Relaxed surfaces of MgCuAl3 (Pmma)

Miller indices refer to the conventional cell with roughly a = 6.8 Å, b = 4.0 Å, c = 12.0 Å. A slab's termination, or an adsorbate's site, needn't be the most stable one. Unless it was free, the lattice is the bulk crystal's, which may come from another functional.

A (302) slab (60 Al, 20 Cu and 20 Mg atoms), relaxed in r2SCAN+rVV10 with the first 35 atoms held:
100
Lattice="3.9319 0 0 0 38.2447 0 0 0 25.0663" pbc="T T F"
Al 1.966 23.237 10.559
Mg 1.966 29.082 10.569
Al 1.966 13.409 10.665
Al 0 15.481 10.696
Cu 1.966 9.32 10.823
Mg 0 38.118 10.778
Al 0 2.878 11.062
Al 1.966 17.56 11.348
Cu 0 27.208 11.313
Al 0 31.437 11.532
Al 1.966 7.069 11.717
Cu 0 35.665 11.752
Al 0 21.751 12.002
Cu 1.966 15.309 12.242
Mg 0 24.756 12.287
Al 0 9.148 12.369
Al 1.966 11.22 12.4
Al 1.966 1.392 12.506
Mg 1.966 33.791 12.496
Al 0 19.122 12.625
Al 1.966 36.853 12.745
Mg 1.966 4.453 12.755
Al 1.966 27.025 12.851
Al 0 29.097 12.882
Mg 0 13.489 12.964
Cu 1.966 22.936 13.009
Al 0 16.494 13.249
Cu 0 2.58 13.499
Al 1.966 31.176 13.534
Al 0 6.808 13.719
Cu 0 11.037 13.938
Al 1.966 20.685 13.903
Al 0 35.367 14.188
Cu 1.966 28.925 14.428
Mg 0 0.127 14.473
Cu 0 8.362 7.458
Al 0 4.603 7.629
Al 0 32.758 7.691
Al 1.966 18.426 7.759
Al 0 20.203 7.925
Cu 1.966 26.343 7.923
Mg 0 35.868 7.889
Al 1.966 22.242 7.989
Mg 1.966 6.634 8.058
Al 1.966 12.427 8.132
Al 1.966 9.646 8.226
Al 0 1.943 8.444
Mg 1.966 15.515 8.419
Mg 0 24.498 8.355
Al 1.966 38.085 8.364
Cu 1.966 34.025 8.511
Al 0 30.239 8.697
Al 0 27.53 8.782
Cu 0 13.623 9.037
Al 1.966 3.97 9.329
Cu 0 22.062 9.537
Al 0 17.991 9.563
Al 1.966 31.864 9.616
Al 0 8.18 9.835
Cu 1.966 1.662 10.031
Mg 0 11.16 10.059
Al 0 33.833 10.165
Al 1.966 35.891 10.171
Mg 1.966 20.221 10.272
Al 1.966 26.038 10.296
Al 0 5.533 10.456
Al 0 22.766 14.585
Al 1.966 24.825 14.609
Mg 1.966 9.191 14.652
Al 1.966 14.963 14.733
Al 0 32.727 14.752
Al 1.966 12.196 14.955
Mg 1.966 18.011 14.973
Al 1.966 2.38 15.073
Al 0 4.423 15.083
Mg 0 27.075 15.211
Cu 1.966 36.581 15.212
Al 0 30.06 15.398
Al 1.966 6.416 15.646
Cu 0 16.168 15.715
Al 0 20.235 15.678
Al 1.966 34.326 16.085
Cu 0 24.606 16.238
Al 0 8.033 16.538
Al 0 10.733 16.474
Cu 1.966 4.251 16.732
Al 1.966 0.206 16.833
Al 0 36.416 16.765
Mg 0 13.741 16.907
Mg 1.966 22.711 16.853
Al 1.966 28.543 17.02
Mg 1.966 31.592 16.951
Al 1.966 25.781 17.142
Mg 0 2.407 17.326
Cu 1.966 11.905 17.338
Al 1.966 16.008 17.275
Al 0 18.03 17.33
Al 1.966 19.804 17.493
Al 0 5.505 17.558
Cu 0 29.795 17.743

A (113) slab (48 Al, 16 Cu and 16 Mg atoms), relaxed in r2SCAN+rVV10 with the first 33 atoms held:
80
Lattice="8.0781 0 0 -2.3366 15.7023 0 0 0 24.3766" pbc="T T F"
Al 3.223 2.243 10.322
Cu 2.287 6.637 10.47
Al 0.404 8.213 10.45
Mg 3.243 9.285 10.497
Mg 5.369 4.37 10.774
Al 0.14 5.388 10.781
Cu 6.326 6.974 10.762
Al 5.741 11.232 11.052
Al 5.601 1.373 11.322
Mg 0.373 2.392 11.33
Cu 5.157 15.49 11.341
Cu 3.455 0.125 11.634
Mg 0.161 13.179 11.607
Al 3.001 14.251 11.653
Al 2.519 4.519 11.782
Al 4.169 6.837 12.033
Al 0.746 10.105 12.348
Al 3.243 11.409 12.343
Al 6.326 8.801 12.352
Al 5.4 13.374 12.662
Al -1.028 15.691 12.914
Al 6.568 5.959 13.042
Cu 0.373 4.383 13.061
Mg 1.33 7.031 13.089
Mg 3.455 2.116 13.365
Al 6.305 3.134 13.373
Cu 4.412 4.72 13.354
Al 3.828 8.978 13.644
Mg 6.537 0.138 13.922
Cu 3.243 13.236 13.933
Al 1.351 14.822 13.914
Mg 6.326 10.925 14.199
Cu -0.796 13.573 14.226
Al 1.581 0.18 7.346
Al 2.703 13.075 7.293
Al 5.124 14.283 7.253
Al 3.402 2.265 7.568
Al 5.041 4.415 7.818
Al 2.251 10.504 7.796
Cu 4.148 8.964 8.013
Mg 5.201 11.417 8.016
Mg -0.778 6.526 8.14
Cu 0.159 9.161 8.142
Al 2.05 7.703 8.17
Al -0.266 13.451 8.353
Al 7.449 3.634 8.717
Mg 2.157 4.665 8.652
Cu 1.28 2.128 8.771
Al 7.295 0.757 8.938
Mg 2.074 15.419 8.918
Cu 5.38 2.282 9.01
Al 4.42 6.724 9.052
Al 6.119 9.04 9.391
Al 0.133 11.076 9.593
Al 5.152 13.624 9.83
Al 2.666 12.255 9.86
Al -0.766 15.627 10.077
Al 1.086 12.001 14.252
Al 0.622 2.258 14.387
Al 2.258 4.545 14.674
Al 4.304 6.507 15.004
Al 1.29 9.244 15.007
Al -1.064 7.721 15.073
Al 3.462 11.175 15.323
Al 4.618 3.683 15.641
Al 5.158 13.469 15.637
Cu 6.517 2.187 15.673
Mg -0.578 4.757 15.727
Al 4.409 0.89 15.992
Cu 2.503 2.425 15.993
Al 1.582 6.785 15.993
Mg -0.668 15.527 16.04
Al -0.552 12.509 16.502
Mg 4.506 8.808 16.556
Cu 1.351 11.064 16.571
Mg 2.28 13.687 16.553
Cu 5.418 11.255 16.731
Al -0.756 9.763 16.78
Al 6.8 0.038 16.872
Al 0.4 2.113 17.116

A (104) slab (48 Al, 16 Cu and 16 Mg atoms), relaxed in r2SCAN+rVV10 with the first 32 atoms held:
80
Lattice="3.9319 0 0 0 30.6122 0 0 0 24.5858" pbc="T T F"
Al 1.966 3.4 10.286
Al 0 15.306 10.309
Al 1.966 27.213 10.333
Al 1.966 13.3 10.531
Cu 1.966 24.756 10.586
Mg 1.966 20.896 10.668
Al 0 23.207 10.727
Al 1.966 29.723 11.387
Mg 0 1.409 11.512
Cu 0 28.182 11.54
Al 0 11.379 11.559
Al 0 18.559 11.675
Mg 0 5.098 11.838
Cu 0 8.936 11.81
Al 0 25.74 11.791
Al 1.966 7.396 11.963
Al 0 13.911 12.622
Mg 1.966 16.223 12.682
Cu 1.966 12.362 12.764
Al 1.966 23.819 12.819
Al 1.966 9.906 13.017
Al 0 21.813 13.041
Al 1.966 3.107 13.064
Cu 1.966 0.651 13.317
Al 1.966 19.806 13.262
Mg 1.966 27.402 13.399
Al 0 29.714 13.459
Al 1.966 5.618 14.118
Mg 0 7.915 14.243
Cu 0 4.077 14.271
Al 0 17.885 14.291
Al 0 25.066 14.406
Al 0 0.704 7.198
Mg 1.966 3.012 7.339
Al 1.966 11.105 7.305
Cu 1.966 29.852 7.323
Al 1.966 27.379 7.546
Al 0 9.214 7.669
Al 1.966 20.571 7.74
Cu 1.966 18.107 7.785
Al 1.966 7.215 7.859
Mg 1.966 14.287 7.902
Al 0 16.568 7.93
Al 1.966 23.083 8.713
Mg 0 25.494 8.669
Al 0 4.916 8.78
Cu 0 21.586 8.849
Al 0 12.057 8.912
Al 0 19.108 8.941
Cu 0 2.429 9.04
Mg 0 29.036 9.006
Al 1.966 0.818 9.238
Al 0 7.448 9.879
Cu 1.966 5.883 9.981
Mg 1.966 9.782 9.957
Al 1.966 17.309 10.053
Al 0 1.625 14.465
Mg 0 11.615 14.543
Cu 0 15.462 14.522
Al 1.966 13.929 14.711
Al 0 20.498 15.356
Mg 1.966 23.011 15.55
Cu 1.966 18.904 15.558
Al 1.966 30.305 15.637
Al 0 28.161 15.723
Al 1.966 16.43 15.793
Al 1.966 9.647 15.875
Cu 1.966 7.169 16.089
Al 1.966 26.223 16.077
Mg 1.966 3.229 16.159
Al 0 5.691 16.15
Al 1.966 12.183 16.843
Cu 0 10.706 16.945
Mg 0 14.33 16.95
Al 0 1.026 17.086
Al 0 8.231 17.13
Al 0 24.65 17.079
Cu 0 22.174 17.18
Mg 0 18.257 17.252
Al 1.966 20.676 17.372

A (112) slab (48 Al, 16 Cu and 16 Mg atoms), relaxed in r2SCAN+rVV10 with the first 30 atoms held:
80
Lattice="8.0781 0 0 3.8276 13.6958 0 0 0 25.9549" pbc="T T F"
Al 7.515 12.637 10.777
Cu 9.408 11.084 11.095
Cu 5.369 11.47 11.319
Mg 7.494 4.831 11.441
Al 4.655 3.77 11.598
Al 1.914 6.848 11.617
Al 7.251 9.926 11.636
Mg 4.412 8.864 11.794
Cu 6.537 2.226 11.915
Cu 2.498 2.612 12.139
Al 4.391 1.059 12.458
Mg 1.541 0.057 12.643
Al 11.301 11.579 12.602
Al 9.651 9.255 12.793
Al 7.494 7.266 12.852
Al 4.996 5.987 13.103
Al 8.419 2.718 13.413
Al 2.498 4.707 13.354
Al 6.769 0.394 13.604
Mg 8.451 11.916 13.563
Al 5.601 10.914 13.748
Cu 7.494 9.361 14.067
Cu 3.455 9.747 14.291
Mg 5.58 3.109 14.412
Al 2.741 2.047 14.569
Al 8.078 5.125 14.589
Al 5.337 8.203 14.608
Mg 2.498 7.142 14.765
Cu 4.623 0.503 14.887
Cu 0.584 0.889 15.11
Al 6.178 7.832 7.538
Al 8.378 9.179 7.515
Al 4.05 6.116 7.6
Mg 0.445 1.552 7.704
Al 2.422 3.968 7.686
Al 5.597 0.577 7.841
Cu 11.292 12.778 8.148
Mg 9.251 6.52 8.377
Cu 7.285 13.192 8.358
Al 6.497 5.408 8.634
Al 9.114 11.554 8.569
Al 3.846 8.46 8.823
Mg 6.173 10.567 8.827
Cu 8.422 3.965 8.898
Cu 4.388 4.234 9.153
Al 6.308 2.726 9.42
Mg 3.443 1.785 9.548
Al 5.152 13.268 9.561
Al 3.452 10.942 9.765
Al 9.475 8.97 9.95
Al 6.982 7.681 10.144
Al 2.253 4.437 10.428
Al 4.465 6.338 10.397
Al 0.611 2.121 10.626
Mg 10.37 13.619 10.606
Al 6.284 13.022 15.439
Al 9.383 9.856 15.583
Mg 3.416 12.06 15.593
Al 5.447 5.623 15.831
Al 7.735 7.549 15.779
Al 2.924 4.4 15.972
Al 8.807 2.903 16.421
Al 6.518 1.055 16.456
Mg 6.544 10.203 16.666
Al 8.636 12.424 16.663
Al 3.679 9.237 16.779
Cu 5.608 7.758 17.059
Al 6.433 3.572 17.336
Cu 9.657 8.015 17.296
Mg 3.631 1.445 17.401
Al 0.823 0.335 17.58
Al 3.496 6.575 17.617
Mg 8.808 5.499 17.665
Cu 6.502 12.499 17.869
Cu 10.576 12.88 18.06
Al 4.051 4.097 18.408
Al 4.371 11.378 18.354
Al 7.589 8.041 18.512
Mg 9.536 10.418 18.501
Al 6.02 5.887 18.59

A (203) slab (48 Al, 16 Cu and 16 Mg atoms), relaxed in r2SCAN+rVV10 with the first 31 atoms held:
80
Lattice="3.9319 0 0 0 31.7758 0 0 0 24.7821" pbc="T T F"
Al 0 6.769 10.453
Mg 1.966 9.311 10.548
Al 0 22.657 10.453
Al 1.966 16.617 10.578
Mg 0 14.292 10.829
Al 0 26.74 11.013
Al 1.966 24.563 11.115
Al 1.966 1.266 11.178
Cu 1.966 18.943 11.405
Al 0 11.373 11.595
Cu 0 2.723 11.702
Cu 0 29.053 11.836
Al 0 20.403 11.943
Cu 1.966 12.832 12.133
Al 1.966 7.212 12.422
Al 1.966 30.51 12.36
Al 0 5.036 12.525
Mg 0 17.483 12.709
Al 1.966 15.159 12.96
Mg 1.966 22.465 12.99
Al 0 9.119 13.085
Al 0 25.007 13.085
Al 1.966 3.08 13.209
Mg 1.966 27.55 13.179
Mg 0 0.755 13.46
Al 0 13.203 13.644
Al 1.966 11.026 13.747
Al 1.966 19.504 13.809
Cu 1.966 5.406 14.036
Al 0 29.611 14.227
Cu 0 20.961 14.333
Al 0 0.412 7.252
Al 1.966 2.836 7.451
Mg 0 12.922 7.587
Al 1.966 10.413 7.724
Al 1.966 30.17 7.812
Mg 1.966 18.024 7.863
Al 0 20.645 7.902
Al 0 4.716 8.109
Mg 1.966 22.982 8.085
Mg 0 27.956 8.166
Al 0 8.494 8.302
Al 1.966 6.654 8.456
Al 1.966 14.889 8.478
Cu 1.966 0.699 8.735
Al 0 24.969 8.926
Cu 0 16.304 8.964
Cu 0 10.803 9.186
Al 0 2.186 9.342
Cu 1.966 26.366 9.414
Al 1.966 12.298 9.712
Al 1.966 20.745 9.819
Al 0 18.622 9.883
Mg 0 30.992 9.997
Al 1.966 28.698 10.289
Mg 1.966 4.298 10.364
Cu 0 15.498 14.522
Al 0 6.871 14.551
Cu 1.966 31.078 14.767
Al 1.966 16.99 14.982
Al 1.966 25.351 15.052
Al 0 23.228 15.222
Mg 0 4.011 15.305
Al 1.966 1.594 15.623
Al 0 11.218 15.636
Al 0 27.282 15.664
Mg 1.966 9.026 15.792
Mg 1.966 13.98 15.806
Al 1.966 21.349 15.873
Mg 0 19.038 16.215
Al 1.966 29.136 16.231
Al 0 31.477 16.297
Al 1.966 6.122 16.535
Cu 1.966 23.656 16.738
Cu 0 7.558 16.851
Al 0 16.157 16.912
Cu 0 2.119 17.038
Al 0 25.087 17.166
Cu 1.966 17.461 17.36
Al 1.966 3.577 17.517

A (111) slab (48 Al, 16 Cu and 16 Mg atoms), relaxed in r2SCAN+rVV10 with the first 29 atoms held:
80
Lattice="8.0781 0 0 1.9138 12.3363 0 0 0 27.3853" pbc="T T F"
Mg 8.451 12.034 11.311
Al 4.655 3.654 11.366
Al 7.494 7.349 11.741
Al 5.601 11.106 11.732
Cu 6.537 2.232 12.045
Cu 2.498 2.661 12.17
Al 4.996 6.168 12.292
Cu 7.494 9.676 12.415
Cu 3.455 10.104 12.539
Al 2.498 4.987 12.844
Al 4.391 1.23 12.853
Al 5.337 8.682 13.219
Mg 1.541 0.302 13.274
Al 8.419 3.07 13.38
Mg 2.498 7.69 13.628
Al 9.387 10.519 13.758
Al 8.078 5.69 13.942
Al 6.769 0.861 14.126
Mg 5.58 3.69 14.256
Al 7.737 8.31 14.503
Mg 6.537 11.078 14.61
Al 2.741 2.698 14.665
Al 5.58 6.393 15.04
Al 3.687 10.15 15.031
Cu 4.623 1.276 15.344
Cu 0.584 1.704 15.469
Al 3.082 5.212 15.591
Cu 5.58 8.719 15.714
Cu 1.541 9.148 15.838
Al 4.936 12.314 7.312
Al 2.388 2.552 7.673
Al 3.545 7.456 7.718
Mg 1.253 5.536 7.845
Al 3.385 10.152 7.923
Mg 0.217 0.581 7.977
Al 6.45 4.556 8.111
Al 7.398 12.066 8.427
Al 9.285 8.337 8.556
Cu 8.385 3.221 8.702
Cu 4.33 3.515 8.808
Al 6.929 7.009 9.083
Cu 9.312 10.683 9.081
Cu 5.327 10.967 9.288
Al 6.27 2.178 9.499
Al 4.505 5.81 9.548
Al 7.231 9.619 9.887
Mg 3.491 1.208 10.051
Al 2.256 3.988 10.089
Mg 4.441 8.606 10.337
Al 3.185 11.449 10.412
Al 2.033 6.666 10.623
Al 0.607 1.807 10.77
Mg 7.491 4.629 10.962
Al 1.548 9.281 11.203
Al 8.61 4.023 16.046
Al 2.472 0.266 16.219
Al 3.44 7.747 16.541
Mg 9.59 11.694 16.515
Al 6.512 2.127 16.694
Mg 8.671 6.752 16.883
Al 7.483 9.584 17.046
Al 6.068 4.748 17.186
Al 6.811 12.263 17.408
Mg 3.659 2.762 17.583
Al 5.811 7.4 17.82
Al 0.873 1.813 18.029
Mg 4.785 10.114 18.12
Al 3.58 5.51 18.318
Al 1.835 9.211 18.387
Cu 2.82 0.383 18.725
Al 1.056 4.385 18.662
Cu 6.871 0.741 18.775
Cu 3.701 7.768 19.027
Cu 7.739 8.219 19.094
Al 6.606 3.125 19.306
Al 2.641 11.683 19.277
Al 1.57 6.797 19.749
Mg 7.833 10.828 19.716
Al 4.749 1.216 19.874
Mg 6.931 5.865 19.915
